Relaxed crystal structures

YCu2 (Imma), relaxed in r2SCAN+rVV10:
{"group": "Imma", "cell": {"a": 4.283, "b": 6.778, "c": 7.186}, "sites": [["Y", "4e", 0, 0.25, 0.0459], ["Cu", "8h", 0, 0.0551, 0.6649]]}

LaAu2 (Imma), relaxed in r2SCAN+rVV10:
{"group": "Imma", "cell": {"a": 4.719, "b": 7.259, "c": 8.245}, "sites": [["La", "4e", 0, 0.25, 0.0284], ["Au", "8h", 0, 0.0307, 0.6649]]}

KPt2 (Imma), no spin, relaxed in r2SCAN+rVV10:
{"group": "Imma", "cell": {"a": 4.626, "b": 8.153, "c": 6.72}, "sites": [["K", "4e", 0, 0.25, 0.1062], ["Pt", "8h", 0, 0.0868, 0.6601]]}

LaIn2 (Imma), relaxed in r2SCAN+rVV10:
{"group": "Imma", "cell": {"a": 4.762, "b": 7.692, "c": 9.165}, "sites": [["La", "4e", 0, 0.25, 0.0593], ["In", "8h", 0, 0.0525, 0.6601]]}

BaSi2 (P-3m1), no spin, relaxed in r2SCAN+rVV10:
{"group": "P-3m1", "cell": {"a": 4.047, "c": 5.335}, "sites": [["Ba", "1a", 0, 0, 0], ["Si", "2d", "1/3", "2/3", 0.4371]]}

LaSn2 (Imma), no spin, relaxed in r2SCAN+rVV10:
{"group": "Imma", "cell": {"a": 4.633, "b": 7.524, "c": 10.036}, "sites": [["La", "4e", 0, 0.25, 0.0679], ["Sn", "8h", 0, 0.0478, 0.6488]]}

BaPd2 (Imma), relaxed in r2SCAN+rVV10:
{"group": "Imma", "cell": {"a": 4.629, "b": 7.83, "c": 7.799}, "sites": [["Ba", "4e", 0, 0.25, 0.0523], ["Pd", "8h", 0, 0.0619, 0.6609]]}

BaPd2 (P6/mmm), no spin, relaxed in r2SCAN+rVV10:
{"group": "P6/mmm", "cell": {"a": 4.456, "c": 4.433}, "sites": [["Ba", "1a", 0, 0, 0], ["Pd", "2d", "1/3", "2/3", 0.5]]}

LaAg2 (Imma), relaxed in r2SCAN+rVV10:
{"group": "Imma", "cell": {"a": 4.831, "b": 7.261, "c": 8.154}, "sites": [["La", "4e", 0, 0.25, 0.0362], ["Ag", "8h", 0, 0.0438, 0.6659]]}

YbAu2 (Imma), relaxed in r2SCAN+rVV10:
{"group": "Imma", "cell": {"a": 4.542, "b": 6.823, "c": 8.226}, "sites": [["Yb", "4e", 0, 0.25, 0.0399], ["Au", "8h", 0, 0.0345, 0.661]]}
